Relaxed surfaces of CuGe3TaHfSe (P4/nmm)

Miller indices refer to the conventional cell with roughly a = 3.7 Å, c = 16.9 Å. A slab's termination, or an adsorbate's site, needn't be the most stable one. Unless it was free, the lattice is the bulk crystal's, which may come from another functional.

A (001) slab (2 Cu, 6 Ge, 2 Hf, 2 Se and 2 Ta atoms), relaxed in r2SCAN:
14
Lattice="3.6768 0 0 0 3.6768 0 0 0 30.2427" pbc="T T F"
Se 2.758 2.758 7.391
Hf 0.919 0.919 8.521
Ge 2.758 0.919 10.636
Ge 0.919 2.758 10.636
Ta 2.758 2.758 12.692
Ge 0.919 0.919 13.474
Cu 2.758 0.919 15.121
Cu 0.919 2.758 15.121
Ge 2.758 2.758 16.768
Ta 0.919 0.919 17.551
Ge 2.758 0.919 19.607
Ge 0.919 2.758 19.607
Hf 2.758 2.758 21.722
Se 0.919 0.919 22.852

A (113) slab (10 Cu, 30 Ge, 10 Hf, 10 Se and 10 Ta atoms), relaxed in r2SCAN:
70
Lattice="5.1998 0 0 2.5999 18.9431 0 0 0 26.1306" pbc="T T F"
Ge 1.305 2.931 7.669
Ge 3.895 2.931 7.669
Se 2.6 6.277 7.717
Ge 5.2 18.784 7.824
Hf 5.2 5.393 7.859
Ta 5.2 0.483 8.369
Cu 3.866 16.759 8.408
Cu 6.534 16.759 8.408
Se 5.2 8.23 8.582
Ge 3.9 11.694 8.623
Ge 6.5 11.694 8.623
Ge 5.2 14.719 8.602
Ta 2.6 14.058 8.815
Hf 2.6 9.064 9.122
Hf 2.6 4.431 9.913
Ge 1.299 1.964 10.172
Ge 3.901 1.964 10.172
Ge 2.6 17.716 10.277
Se 5.2 5.315 10.402
Ta 5.2 18.48 10.596
Cu 3.944 15.691 10.725
Cu 6.456 15.691 10.725
Ta 5.2 12.986 10.879
Se 2.6 7.158 11.041
Ge 3.901 10.589 11.071
Ge 6.499 10.589 11.071
Ge 2.6 13.65 11.275
Hf 5.2 8.053 11.422
Hf 5.2 3.368 12.326
Ge 1.303 0.886 12.617
Ge 3.897 0.886 12.617
Ge 5.2 16.716 12.601
Se 2.6 4.277 12.664
Ta 2.6 17.437 12.935
Cu 3.923 14.661 13.065
Cu 6.477 14.661 13.065
Ta 2.6 11.885 13.195
Se 5.2 6.102 13.467
Ge 3.903 9.493 13.514
Ge 6.497 9.493 13.514
Ge 5.2 12.606 13.529
Hf 2.6 7.011 13.805
Hf 2.6 2.326 14.709
Ge 2.6 15.672 14.856
Se 5.2 3.221 15.09
Ge 3.901 18.734 15.059
Ge 6.499 18.734 15.059
Ta 5.2 16.336 15.251
Cu 3.944 13.631 15.406
Cu 6.456 13.631 15.406
Ta 5.2 10.842 15.534
Se 2.6 5.064 15.729
Ge 2.6 11.606 15.854
Ge 1.301 8.415 15.959
Ge 3.899 8.415 15.959
Hf 5.2 5.948 16.217
Hf 5.2 1.315 17.008
Ta 2.6 15.264 17.316
Se 2.6 2.149 17.549
Ge 5.2 14.603 17.529
Ge 3.9 17.628 17.507
Ge 6.5 17.628 17.507
Cu 3.866 12.563 17.722
Cu 6.534 12.563 17.722
Ta 2.6 9.896 17.761
Hf 2.6 4.986 18.272
Ge 5.2 10.538 18.307
Se 5.2 4.102 18.414
Ge 1.295 7.448 18.461
Ge 3.905 7.448 18.461

A (112) slab (10 Cu, 30 Ge, 10 Hf, 10 Se and 10 Ta atoms), relaxed in r2SCAN with the first 24 atoms held:
70
Lattice="5.1998 0 0 0 18.029 0 0 0 26.9054" pbc="T T F"
Hf 2.6 8.312 11.271
Ta 0 17.738 11.395
Cu 1.3 15.03 11.937
Cu 3.9 15.03 11.937
Ta 0 12.321 12.479
Hf 2.6 3.718 12.603
Ge 2.6 13.076 12.706
Se 0 4.673 12.891
Ge 1.3 9.982 13.132
Ge 3.9 9.982 13.132
Ge 1.3 1.298 13.232
Ge 3.9 1.298 13.232
Se 2.6 6.607 13.473
Ge 0 16.234 13.657
Hf 0 7.563 13.761
Ta 2.6 16.988 13.885
Cu 1.3 14.28 14.427
Cu 3.9 14.28 14.427
Ta 2.6 11.571 14.968
Hf 0 2.968 15.092
Ge 0 12.326 15.196
Se 2.6 3.923 15.38
Ge 1.3 9.232 15.621
Ge 3.9 9.232 15.621
Ge 2.6 14.329 7.579
Se 0 6.084 7.746
Ta 0 13.799 7.838
Hf 2.6 5.217 7.991
Ge 1.307 11.47 7.979
Ge 3.892 11.47 7.979
Ge 1.297 2.752 8.076
Ge 3.903 2.752 8.076
Se 2.6 8.095 8.408
Ge 0 17.719 8.563
Hf 0 8.952 8.832
Ta 2.6 0.393 9.062
Cu 1.324 15.757 9.296
Cu 3.876 15.757 9.296
Hf 0 4.505 10.14
Ta 2.6 13.05 10.083
Ge 0 13.835 10.306
Se 2.6 5.449 10.521
Ge 1.299 10.744 10.557
Ge 3.901 10.744 10.557
Ge 1.295 2.065 10.662
Ge 3.904 2.065 10.662
Se 0 7.349 10.984
Ge 2.6 16.916 11.135
Ge 1.299 0.539 15.811
Ge 3.9 0.539 15.811
Se 0 5.833 15.841
Ge 2.6 15.553 16.062
Hf 2.6 6.798 16.2
Ta 0 16.249 16.322
Cu 1.295 13.591 16.828
Cu 3.905 13.591 16.828
Ta 0 10.859 17.357
Hf 2.6 2.33 17.538
Ge 2.6 11.416 17.831
Se 0 3.192 17.962
Ge 1.305 8.523 18.23
Ge 3.895 8.523 18.23
Hf 0 6.067 18.366
Ge 1.298 17.851 18.412
Ge 3.902 17.851 18.412
Se 2.6 5.207 18.611
Ta 2.6 15.491 18.551
Ge 0 15.005 18.87
Cu 1.29 12.953 19.126
Cu 3.91 12.953 19.126

A (212) slab (14 Cu, 42 Ge, 14 Hf, 14 Se and 14 Ta atoms), relaxed in r2SCAN:
98
Lattice="8.2216 0 0 1.6443 17.5733 0 0 0 26.1166" pbc="T T F"
Ge 1.442 1.528 7.321
Se 5.41 11.058 7.506
Ge 6.92 5.877 7.776
Ge 3.631 14.632 7.811
Cu 4.802 1.226 8.214
Ge 1.226 5.82 8.269
Hf 5.528 8.298 8.407
Ge 6.176 14.5 8.423
Ta 2.814 3.655 8.482
Hf 7.633 12.079 8.516
Ta 2.161 16.743 8.53
Cu 7.191 1.508 8.645
Se 7.944 9.221 8.728
Ge 5.451 3.422 8.826
Ge 4.616 17.422 8.835
Ge 3.69 6.223 9.011
Se 2.011 11.438 9.047
Ge 8.635 14.684 9.132
Cu 1.24 1.712 9.674
Hf 4.471 12.511 9.738
Ta 7.814 4.194 9.876
Hf 2.027 8.485 9.872
Ta 7.051 16.828 9.962
Ge 6.153 6.354 10.181
Ge 2.847 14.759 10.233
Cu 3.691 1.809 10.375
Se 4.483 9.613 10.418
Ge 7.8 0.208 10.658
Cu 6.121 2.017 10.944
Ge 2.055 3.618 10.868
Ge 8.651 6.509 10.916
Se 6.947 11.678 10.933
Ge 5.355 14.91 10.956
Ta 4.539 4.519 11.385
Hf 6.987 8.805 11.416
Hf 1.245 12.784 11.429
Ta 3.691 17.076 11.548
Ge 2.895 6.665 11.776
Ge 7.813 15.035 11.831
Cu 0.395 2.104 11.931
Se 1.234 9.9 12.047
Ge 4.529 0.415 12.167
Ge 6.978 3.896 12.33
Se 3.707 12.006 12.403
Cu 2.878 2.217 12.744
Ge 5.325 6.83 12.653
Ge 2.041 15.2 12.726
Ta 1.216 4.851 13.006
Hf 3.723 9.077 13.009
Hf 6.143 13.112 13.107
Ta 8.65 17.338 13.111
Cu 5.344 2.399 13.373
Ge 7.825 6.989 13.391
Ge 4.541 15.359 13.463
Se 6.159 10.183 13.714
Ge 1.243 0.72 13.786
Ge 3.693 4.201 13.95
Se 8.632 12.29 14.07
Cu 7.827 2.511 14.186
Ge 2.053 7.154 14.286
Ge 6.971 15.524 14.34
Ta 6.175 5.113 14.568
Ta 3.683 0.097 14.731
Hf 8.621 9.405 14.687
Hf 2.879 13.384 14.7
Ge 6.167 0.998 15.249
Cu 2.101 2.599 15.172
Ge 4.511 7.279 15.161
Se 2.919 10.511 15.183
Ge 9.436 15.68 15.2
Ge 0.422 4.407 15.459
Cu 4.531 2.807 15.741
Se 5.382 12.576 15.699
Ge 7.019 7.43 15.883
Ge 3.713 15.835 15.936
Ta 0.408 0.421 16.241
Ta 2.815 5.361 16.155
Hf 7.838 13.704 16.245
Cu 6.982 2.903 16.443
Hf 5.395 9.678 16.378
Ge 1.231 7.505 16.985
Se 7.855 10.751 17.07
Ge 6.176 15.966 17.106
Ge 2.771 1.194 17.29
Ge 5.25 4.767 17.282
Se 1.922 12.968 17.388
Cu 1.031 3.108 17.472
Ta 5.408 0.961 17.634
Ta 7.705 5.446 17.587
Hf 2.233 10.11 17.601
Ge 3.69 7.689 17.694
Hf 4.338 13.891 17.709
Ge 8.64 16.369 17.848
Cu 3.42 3.39 17.903
Ge 6.235 7.557 18.305
Ge 2.946 16.312 18.341
Se 4.456 11.131 18.61
Ge 6.78 3.088 18.795

A (112) slab (10 Cu, 30 Ge, 10 Hf, 10 Se and 10 Ta atoms), relaxed in r2SCAN:
70
Lattice="5.1998 0 0 0 18.029 0 0 0 27.4471" pbc="T T F"
Cu 0.835 17.213 7.982
Ge 5.114 15.002 8.081
Se 2.599 6.843 8.275
Ta 2.524 14.529 8.416
Hf 0.001 5.978 8.527
Ge 1.284 12.185 8.512
Ge 3.888 12.207 8.537
Ge 1.306 3.528 8.638
Ge 3.896 3.518 8.625
Se 5.198 8.837 8.924
Ge 2.63 0.471 9.035
Hf 2.597 9.692 9.357
Ta 5.197 1.195 9.577
Cu 3.986 16.5 9.823
Cu 1.397 16.472 10.136
Ta 0.027 13.783 10.626
Hf 2.594 5.266 10.683
Ge 2.639 14.53 10.895
Se 5.197 6.195 11.061
Ge 1.305 11.463 11.11
Ge 3.905 11.466 11.106
Ge 1.294 2.845 11.219
Ge 3.881 2.845 11.217
Se 2.6 8.081 11.502
Ge 5.181 17.716 11.684
Hf 5.199 9.013 11.774
Ta 2.585 0.476 11.914
Cu 1.284 15.783 12.529
Cu 3.929 15.801 12.502
Ta 2.613 13.027 13.056
Hf 5.195 4.494 13.187
Ge 0.01 13.784 13.272
Se 2.597 5.439 13.429
Ge 1.302 10.711 13.676
Ge 3.909 10.711 13.677
Ge 1.298 2.069 13.771
Ge 3.891 2.069 13.771
Se 0.003 7.341 14.019
Ge 2.59 17.025 14.175
Hf 2.605 8.286 14.261
Ta 5.187 17.782 14.391
Cu 1.316 15.026 14.918
Cu 3.871 15.008 14.946
Ta 0.015 12.304 15.534
Hf 2.601 3.767 15.673
Ge 2.619 13.093 15.763
Se 0 4.699 15.945
Ge 1.306 9.935 16.228
Ge 3.919 9.935 16.23
Ge 1.295 1.317 16.337
Ge 3.895 1.314 16.341
Se 2.602 6.585 16.386
Ge 5.16 16.279 16.552
Hf 0.005 7.514 16.764
Ta 2.573 17.026 16.821
Cu 1.203 14.337 17.311
Cu 3.813 14.309 17.624
Ta 2.602 11.585 17.87
Hf 0.003 3.088 18.09
Ge 5.169 12.309 18.412
Se 2.602 3.943 18.523
Ge 1.293 9.252 18.809
Ge 3.904 9.262 18.822
Ge 1.316 0.595 18.935
Ge 3.912 0.573 18.91
Hf 2.599 6.802 18.921
Ta 0.075 16.28 19.031
Se 0.001 5.937 19.172
Ge 2.686 15.807 19.366
Cu 1.765 13.596 19.465

A (101) slab (6 Cu, 18 Ge, 6 Hf, 6 Se and 6 Ta atoms), relaxed in r2SCAN:
42
Lattice="3.6768 0 0 0 17.6501 0 0 0 25.8605" pbc="T T F"
Ge 2.758 12.178 7.544
Se 2.758 7.098 8.108
Ta 0.919 14.186 8.326
Cu 2.758 16.334 8.497
Ge 0.919 0.169 8.669
Ge 2.758 3.511 9.037
Hf 2.758 9.688 9.118
Ge 0.919 11.784 9.33
Hf 0.919 5.766 9.673
Ge 2.758 14.457 10.089
Cu 0.919 16.086 10.377
Ta 2.758 1.079 10.503
Se 0.919 8.46 10.623
Ge 0.919 3.17 10.806
Ge 2.758 11.457 11.295
Se 2.758 6.167 11.731
Ta 0.919 13.431 11.727
Cu 2.758 15.889 12.125
Ge 0.919 17.618 12.19
Hf 2.758 9.01 12.617
Ge 2.758 2.732 12.723
Ge 0.919 11.089 13.138
Hf 0.919 4.81 13.244
Ge 2.758 13.853 13.67
Cu 0.919 15.581 13.735
Ta 2.758 0.389 14.133
Se 0.919 7.654 14.13
Ge 0.919 2.364 14.565
Ge 2.758 10.651 15.054
Se 2.758 5.361 15.238
Ta 0.919 12.742 15.357
Cu 2.758 15.384 15.483
Ge 0.919 17.013 15.772
Hf 2.758 8.054 16.188
Ge 2.758 2.036 16.53
Hf 0.919 4.132 16.742
Ge 0.919 10.309 16.823
Ge 2.758 13.652 17.191
Cu 0.919 15.137 17.363
Ta 2.758 17.284 17.534
Se 0.919 6.722 17.752
Ge 0.919 1.642 18.317

A (111) slab (10 Cu, 30 Ge, 10 Hf, 10 Se and 10 Ta atoms), relaxed in r2SCAN:
70
Lattice="5.1998 0 0 2.5999 17.4575 0 0 0 27.3633" pbc="T T F"
Ge 5.2 1.451 7.49
Ge 3.92 12.721 7.858
Ge 6.48 12.721 7.858
Ta 2.6 1.949 7.98
Se 2.6 7.292 8.205
Hf 5.2 6.473 8.579
Se 5.2 9.343 8.564
Cu 3.942 17.049 8.601
Cu 6.457 17.049 8.601
Hf 2.6 10.281 8.907
Ge 1.296 4.058 8.984
Ge 3.904 4.058 8.984
Ge 2.6 15.162 9.313
Ta 5.2 14.503 9.562
Ge 2.6 0.982 10.259
Ta 5.2 1.818 10.299
Ge 3.904 12.228 10.393
Ge 6.495 12.228 10.393
Hf 2.6 5.998 10.81
Se 5.2 6.981 11.06
Cu 3.843 16.624 11.141
Cu 6.557 16.624 11.141
Se 2.6 8.921 11.222
Hf 5.2 9.891 11.377
Ge 1.298 3.689 11.722
Ge 3.902 3.689 11.722
Ta 2.6 14.064 11.999
Ge 5.2 14.847 12.146
Ge 5.2 0.666 12.685
Ta 2.6 1.462 12.843
Ge 3.895 11.831 13.014
Ge 6.505 11.831 13.014
Hf 5.2 5.604 13.42
Se 2.6 6.571 13.53
Cu 3.91 16.296 13.682
Cu 6.49 16.296 13.682
Se 5.2 8.564 13.833
Hf 2.6 9.531 13.943
Ge 1.295 3.304 14.35
Ge 3.905 3.304 14.35
Ta 5.2 13.672 14.52
Ge 2.6 14.468 14.678
Ge 2.6 0.287 15.217
Ta 5.2 1.071 15.365
Ge 3.898 11.446 15.641
Ge 6.502 11.446 15.641
Hf 2.6 5.243 15.987
Se 5.2 6.214 16.142
Cu 3.843 15.967 16.222
Cu 6.557 15.967 16.222
Se 2.6 8.153 16.303
Hf 5.2 9.137 16.553
Ge 1.305 2.906 16.97
Ge 3.895 2.906 16.97
Ta 2.6 13.316 17.064
Ge 5.2 14.152 17.105
Ta 2.6 0.631 17.802
Ge 2.6 17.429 18.05
Ge 3.896 11.076 18.379
Ge 6.504 11.076 18.379
Hf 5.2 4.853 18.457
Se 2.6 5.791 18.799
Hf 2.6 8.662 18.784
Cu 3.942 15.542 18.762
Cu 6.457 15.542 18.762
Se 5.2 7.843 19.158
Ta 5.2 13.185 19.383
Ge 1.32 2.413 19.505
Ge 3.88 2.413 19.505
Ge 2.6 13.683 19.874

A (102) slab (8 Cu, 24 Ge, 8 Hf, 8 Se and 8 Ta atoms), relaxed in r2SCAN:
56
Lattice="3.6768 0 0 0 18.7638 0 0 0 28.1321" pbc="T T F"
Ge 2.758 13.464 7.611
Se 2.758 4.574 7.697
Ge 2.758 9.857 7.91
Ge 2.758 0.757 7.959
Cu 0.919 14.887 8.255
Hf 0.919 2.996 8.992
Ta 0.919 11.839 8.996
Hf 2.758 7.115 9.06
Ta 2.758 16.987 9.217
Ge 0.919 9.204 9.596
Ge 0.919 0.234 9.672
Cu 2.758 14.069 9.968
Se 0.919 5.583 10.309
Ge 0.919 15.64 10.542
Ge 2.758 11.77 10.883
Se 2.758 3.051 11.092
Ge 2.758 8.488 11.455
Ge 2.758 18.239 11.519
Cu 0.919 13.328 11.566
Ta 0.919 10.349 12.276
Hf 0.919 1.44 12.391
Hf 2.758 5.781 12.366
Ta 2.758 15.596 12.52
Ge 0.919 7.77 13.159
Cu 2.758 12.636 13.225
Ge 0.919 17.523 13.228
Se 0.919 4.167 13.649
Ge 0.919 14.155 13.877
Ge 2.758 10.404 14.255
Se 2.758 1.628 14.484
Ge 2.758 7.036 14.904
Cu 0.919 11.923 14.907
Ge 2.758 16.789 14.973
Ta 0.919 8.963 15.612
Hf 2.758 4.355 15.741
Hf 0.919 0.015 15.766
Ta 2.758 14.21 15.857
Ge 0.919 6.32 16.613
Cu 2.758 11.231 16.566
Ge 0.919 16.071 16.677
Se 0.919 2.744 17.04
Ge 0.919 12.789 17.249
Ge 2.758 8.919 17.59
Se 2.758 0.212 17.823
Cu 0.919 10.49 18.164
Ge 2.758 5.561 18.46
Ge 2.758 15.355 18.536
Ta 0.919 7.572 18.915
Hf 2.758 2.799 19.14
Ta 2.758 12.72 19.136
Hf 0.919 17.444 19.073
Cu 2.758 9.672 19.878
Ge 0.919 5.038 20.173
Ge 0.919 14.702 20.222
Se 0.919 1.221 20.435
Ge 0.919 11.095 20.521

A (213) slab (14 Cu, 42 Ge, 14 Hf, 14 Se and 14 Ta atoms), relaxed in r2SCAN:
98
Lattice="8.2216 0 0 -1.6443 17.9538 0 0 0 25.9723" pbc="T T F"
Se 0.484 11.177 7.466
Ge -1.253 14.72 7.511
Cu 5.506 1.313 8.04
Ge 1.256 14.684 8.083
Ta 5.494 16.821 8.113
Ge 3.821 2.978 8.16
Ge 1.997 6.039 8.18
Ge -0.295 17.589 8.237
Hf 2.707 12.272 8.392
Hf 0.596 8.484 8.588
Cu 7.851 1.488 8.699
Ge 4.546 6.194 8.7
Ge 3.693 14.908 8.805
Se 3.004 9.455 8.856
Ta 6.105 3.975 9.029
Se 5.307 11.681 8.972
Cu 2.129 1.721 9.394
Ge 7.017 6.482 9.409
Ge 0.458 3.591 9.532
Ta 2.066 17.099 9.461
Hf -0.452 12.791 9.575
Ge 6.131 15.061 9.91
Ge 6.133 0.173 10.017
Hf 5.325 8.817 10.037
Cu 4.498 1.954 10.335
Ta 2.887 4.486 10.322
Ge 1.233 6.699 10.527
Se -0.433 9.976 10.487
Ge 0.413 15.302 10.597
Se 2.012 12.086 10.834
Ta -1.247 17.529 10.939
Cu 7.031 2.199 11.065
Ge 3.727 6.905 11.229
Hf 4.522 13.228 11.245
Ge 5.346 4.004 11.414
Ge 2.865 15.518 11.449
Ge 2.854 0.556 11.514
Hf 2.065 9.249 11.55
Cu 1.212 2.403 11.724
Ta -0.392 4.962 11.892
Ge 6.195 7.146 12.079
Se 4.523 10.407 12.078
Se 6.993 12.539 12.26
Ge 5.31 15.777 12.319
Ta 5.326 0.007 12.526
Cu 3.672 2.614 12.593
Ge 2.038 4.41 12.899
Ge 0.401 7.387 12.949
Hf 1.207 13.707 12.876
Ge -0.401 15.988 13.023
Ge 7.828 1.012 13.073
Hf 7.014 9.669 13.096
Cu 6.194 2.808 13.38
Ta 4.54 5.415 13.447
Ge 2.911 7.598 13.654
Se 1.229 10.837 13.712
Se 3.699 12.968 13.895
Ge 2.026 16.23 13.893
Ta 2.036 0.46 14.08
Cu 0.432 3.019 14.249
Hf 6.157 14.126 14.423
Ge 7.012 4.866 14.458
Ge 5.356 7.857 14.523
Ge 4.52 1.418 14.559
Hf 3.7 10.148 14.727
Ge 4.494 16.471 14.743
Cu 2.835 3.223 14.907
Ta 1.247 5.846 15.033
Se 6.209 11.29 15.139
Ge -0.413 8.073 15.375
Ge -1.233 16.677 15.445
Se 0.433 13.399 15.485
Cu 5.368 3.468 15.637
Ta 6.979 0.935 15.651
Hf 2.897 14.559 15.935
Ge 3.733 5.249 15.955
Ge 2.091 8.314 16.063
Ge 1.186 1.831 16.44
Hf 0.452 10.584 16.397
Ta 6.156 6.276 16.511
Cu 7.737 3.701 16.578
Ge 1.204 16.893 16.563
Ta 3.761 1.446 16.943
Se 2.915 11.695 17
Se 5.217 13.92 17.117
Ge 4.528 8.467 17.168
Cu 2.015 3.934 17.274
Ge 3.676 17.181 17.272
Hf -0.596 14.891 17.384
Hf 5.514 11.103 17.58
Ge 0.295 5.786 17.735
Ge 6.045 2.444 17.813
Ge 6.225 17.336 17.792
Cu 4.36 4.109 17.932
Ta 2.728 6.555 17.86
Ge 6.966 8.691 17.89
Ge 1.253 8.655 18.462
Se -0.484 12.198 18.506

A (211) slab (14 Cu, 42 Ge, 14 Hf, 14 Se and 14 Ta atoms), relaxed in r2SCAN:
98
Lattice="8.2216 0 0 -3.2886 17.341 0 0 0 26.4912" pbc="T T F"
Ge 2.308 0.112 7.522
Ge 5.312 4.888 7.542
Se 3.757 10.064 7.715
Ta 1.262 2.648 8.115
Ge -0.399 4.824 8.07
Cu 5.526 0.651 8.226
Ge 1.954 13.607 8.276
Hf 3.903 7.222 8.369
Ge 3.778 2.261 8.492
Cu 7.933 0.547 8.798
Ge 2.073 5.125 8.814
Se 6.306 8.139 8.776
Hf 5.979 10.987 8.803
Ge 4.495 13.406 8.92
Ta 0.421 15.637 9.131
Se 0.365 10.309 9.273
Ta 6.22 2.997 9.456
Ge 3 16.125 9.483
Ge -1.252 13.534 9.631
Cu 2.036 0.574 9.81
Hf 0.393 7.294 9.844
Ge 4.524 5.127 9.964
Hf 2.81 11.311 10.066
Ge 0.403 2.307 10.427
Cu 4.509 0.694 10.467
Se 2.851 8.365 10.489
Ge 7.02 5.233 10.719
Ge 1.175 13.508 10.721
Ta -2.871 15.562 10.676
Ta 2.89 3.215 11.038
Cu 6.944 0.658 11.201
Se 5.298 10.38 11.177
Hf 5.352 7.469 11.416
Ge -0.412 16.411 11.42
Ge 3.691 13.572 11.493
Ge 1.262 5.317 11.588
Hf -0.405 11.435 11.77
Ge 5.354 2.484 11.891
Cu 1.234 0.796 12.116
Se -0.409 8.508 12.135
Ta 2.047 15.699 12.23
Ge -2.071 13.633 12.362
Ge 3.702 5.396 12.478
Ta -0.409 3.394 12.658
Se 2.055 10.57 12.67
Cu 3.691 0.918 12.864
Hf 2.088 7.605 13.02
Ge 4.506 16.528 12.972
Ge 6.189 5.485 13.234
Ge 0.388 13.727 13.257
Ge 2.071 2.684 13.519
Hf 4.489 11.607 13.472
Cu 6.175 0.953 13.627
Se 4.522 8.642 13.821
Ta -1.235 15.818 13.833
Ge 2.875 13.816 14.013
Ge 0.427 5.579 14.129
Ta 4.53 3.513 14.261
Cu 0.411 1.075 14.375
Se -1.236 10.704 14.356
Ge 1.223 16.728 14.601
Hf -1.239 7.777 14.721
Ge 5.315 13.895 14.903
Ge 2.886 5.64 14.998
Ge 6.989 2.801 15.071
Hf 1.225 11.743 15.075
Cu 2.922 1.213 15.29
Se 1.28 8.832 15.314
Ta 3.687 15.997 15.453
Ta 1.227 3.65 15.815
Ge 5.403 5.704 15.77
Ge -0.443 13.979 15.773
Cu 5.357 1.177 16.025
Se 3.726 10.847 16.003
Ge -2.048 16.905 16.064
Hf 3.768 7.901 16.425
Ge 2.053 14.085 16.527
Hf -2.037 11.918 16.647
Cu 7.83 1.297 16.681
Ge -0.392 5.678 16.86
Ge 3.578 3.087 17.008
Ta 0.357 16.215 17.035
Se 6.212 8.903 17.218
Ta 6.157 3.575 17.361
Ge 2.082 5.806 17.571
Cu 1.933 1.325 17.693
Hf 0.599 8.225 17.689
Se 0.272 11.073 17.715
Ge 4.504 14.087 17.677
Ge 2.799 16.951 18
Hf 2.674 11.99 18.122
Ge 4.623 5.605 18.215
Cu 4.34 1.22 18.265
Ge -1.245 14.388 18.421
Ta -2.906 16.564 18.376
Se 2.82 9.148 18.776
Ge 1.265 14.325 18.949
Ge 7.558 1.759 18.969
